Relaxed structures from a DFT study of Mn on Mo's site in free-standing monolayer 2H-MoSe2

They can include metastable forms and reference structures, such as a clean host or a free molecule. Learned potentials proposed many of the starting structures, and made any amorphous part.

A slab (MnMo35Se72, charge -2, net moment 3 μB), relaxed in rev-vdW-DF2:
108
Lattice="19.8217 0 0 -9.9108 17.1661 0 0 0 19" pbc="T T F"
Se 3.305 1.908 7.831
Se 6.606 1.901 7.832
Se 9.911 1.903 7.829
Se 13.215 1.901 7.831
Se 16.517 1.909 7.83
Se -1.645 4.782 7.811
Se 1.645 4.782 7.812
Se 4.949 4.771 7.833
Se 8.256 4.767 7.832
Se 11.565 4.767 7.832
Se 14.872 4.771 7.831
Se -3.3 7.634 7.828
Se 0 7.636 7.831
Se 3.3 7.633 7.828
Se 6.603 7.632 7.83
Se 9.911 7.633 7.832
Se 13.219 7.632 7.829
Se -4.95 10.492 7.828
Se -1.649 10.492 7.826
Se 1.649 10.492 7.826
Se 4.95 10.491 7.828
Se 8.254 10.494 7.832
Se 11.568 10.494 7.832
Se -3.298 13.348 7.831
Se 0 13.348 7.825
Se 3.298 13.348 7.83
Se 9.911 13.349 7.83
Se -6.592 13.351 7.812
Se 6.593 13.35 7.811
Se -4.947 16.2 7.812
Se -1.651 16.207 7.828
Se 1.65 16.207 7.827
Se 4.947 16.2 7.81
Se 0.001 1.864 7.901
Se -8.297 16.235 7.902
Se 8.298 16.235 7.9
Mn 0 0 9.5
Mo 3.37 0.007 9.501
Mo 16.452 0.007 9.499
Mo 1.691 2.915 9.501
Mo 4.958 2.863 9.502
Mo 8.26 2.856 9.501
Mo 11.561 2.856 9.5
Mo 14.863 2.863 9.499
Mo 18.131 2.915 9.5
Mo -3.289 5.732 9.5
Mo 0 5.729 9.501
Mo 3.289 5.732 9.501
Mo 6.604 5.726 9.501
Mo 9.911 5.722 9.5
Mo 13.218 5.726 9.5
Mo -4.95 8.586 9.5
Mo -1.651 8.591 9.5
Mo 1.651 8.591 9.501
Mo 4.95 8.586 9.501
Mo 8.254 8.584 9.501
Mo 11.568 8.584 9.5
Mo -3.297 11.441 9.5
Mo 0 11.444 9.5
Mo 3.297 11.441 9.5
Mo 9.911 11.441 9.5
Mo -6.592 11.452 9.501
Mo 6.592 11.452 9.5
Mo 8.233 14.244 9.5
Mo 11.589 14.245 9.501
Mo -4.949 14.302 9.501
Mo -1.645 14.301 9.5
Mo 1.645 14.301 9.5
Mo 4.949 14.302 9.499
Mo -3.302 17.149 9.501
Mo 3.302 17.149 9.499
Mo 0 17.16 9.5
Se 0 1.863 11.1
Se -8.298 16.235 11.1
Se 8.298 16.235 11.099
Se 3.305 1.908 11.172
Se 6.607 1.901 11.17
Se 9.911 1.902 11.171
Se 13.215 1.901 11.168
Se 16.516 1.908 11.169
Se -1.646 4.782 11.19
Se 1.645 4.782 11.19
Se 4.95 4.771 11.17
Se 8.256 4.767 11.169
Se 11.566 4.766 11.168
Se 14.872 4.771 11.168
Se -3.3 7.633 11.173
Se 0 7.636 11.171
Se 3.3 7.634 11.173
Se 6.603 7.632 11.172
Se 9.911 7.633 11.169
Se 13.219 7.632 11.171
Se -4.95 10.492 11.173
Se -1.649 10.492 11.175
Se 1.649 10.492 11.175
Se 4.95 10.492 11.173
Se 8.254 10.494 11.169
Se 11.568 10.494 11.169
Se -3.298 13.348 11.171
Se 0 13.348 11.174
Se 3.298 13.348 11.169
Se 9.91 13.349 11.171
Se -6.592 13.351 11.19
Se 6.592 13.351 11.189
Se -4.947 16.2 11.19
Se -1.65 16.207 11.173
Se 1.65 16.207 11.172
Se 4.947 16.2 11.188
